Relaxed structures from a DFT study of these cases:
- butanethiol adsorbed on Cu(100), with half a layer of Cl in fourfold hollows (c(2×2))
- the reaction Cl* + BuSH → SBu* + HCl (BuSH = butanethiol) on Cu(100), with half a layer of Cl in fourfold hollows (c(2×2))
- the reaction BuSH → SBu* + H* (by S-H scission, on the surface's metal atoms; BuSH = butanethiol) on Cu(100), with half a layer of Cl in fourfold hollows (c(2×2))

They can include metastable forms and reference structures, such as a clean host or a free molecule. Learned potentials proposed many of the starting structures, and made any amorphous part.

A slab (C4Cl8Cu64H10S), relaxed in r2SCAN+rVV10 with the first 32 atoms held:
87
Lattice="10.07 0 0 0 10.07 0 0 0 27.5" pbc="T T F"
Cu 1.259 1.259 6
Cu 3.776 1.259 6
Cu 6.294 1.259 6
Cu 8.811 1.259 6
Cu 1.259 3.776 6
Cu 3.776 3.776 6
Cu 6.294 3.776 6
Cu 8.811 3.776 6
Cu 1.259 6.294 6
Cu 3.776 6.294 6
Cu 6.294 6.294 6
Cu 8.811 6.294 6
Cu 1.259 8.811 6
Cu 3.776 8.811 6
Cu 6.294 8.811 6
Cu 8.811 8.811 6
Cu 0 0 7.78
Cu 2.518 0 7.78
Cu 5.035 0 7.78
Cu 7.552 0 7.78
Cu 0 2.518 7.78
Cu 2.518 2.518 7.78
Cu 5.035 2.518 7.78
Cu 7.552 2.518 7.78
Cu 0 5.035 7.78
Cu 2.518 5.035 7.78
Cu 5.035 5.035 7.78
Cu 7.552 5.035 7.78
Cu 0 7.552 7.78
Cu 2.518 7.552 7.78
Cu 5.035 7.552 7.78
Cu 7.552 7.552 7.78
Cu 8.826 1.271 9.547
Cu 6.303 3.753 9.528
Cu 1.22 8.802 9.547
Cu 1.255 1.286 9.564
Cu 3.796 1.273 9.565
Cu 6.31 1.255 9.561
Cu 1.282 3.771 9.615
Cu 3.777 3.759 9.592
Cu 8.873 3.778 9.576
Cu 1.23 6.257 9.586
Cu 3.762 6.285 9.569
Cu 6.268 6.307 9.57
Cu 8.825 6.308 9.569
Cu 3.801 8.798 9.577
Cu 6.264 8.843 9.58
Cu 8.773 8.82 9.565
Cu 2.454 10.021 11.24
Cu 7.663 2.524 11.294
Cu 5.034 5.016 11.343
Cu 7.552 5.054 11.258
Cu 2.447 7.586 11.261
Cu 7.526 7.602 11.338
Cu 10.029 7.575 11.339
Cu 10.02 10.058 11.284
Cu 2.625 2.437 11.438
Cu 0.068 2.461 11.445
Cu 5.109 2.526 11.376
Cu 2.536 5.072 11.394
H 6.279 6.179 11.417
Cu 4.992 10.062 11.383
Cu 10.042 5.079 11.499
Cu 5.049 7.6 11.529
Cl 6.571 1.093 12.629
Cl 1.453 3.749 12.98
Cl 3.286 0.649 13.137
Cl 8.31 3.997 13.067
Cl 3.438 6.827 13.075
Cu 8.719 8.844 13.141
Cl 4.804 3.828 13.241
S 6.607 8.203 13.349
Cl 9.829 0.714 13.399
Cl 0.106 7.006 13.514
H 5.926 6.032 14.163
H 7.668 6.293 14.329
C 6.689 6.747 14.471
H 4.656 8.244 15.464
H 4.182 5.71 15.582
C 6.494 7.212 15.91
H 7.175 8.047 16.107
C 5.056 7.595 16.251
C 4.154 6.381 16.443
H 6.817 6.39 16.56
H 3.114 6.678 16.588
H 5.053 8.195 17.165
H 4.465 5.804 17.318
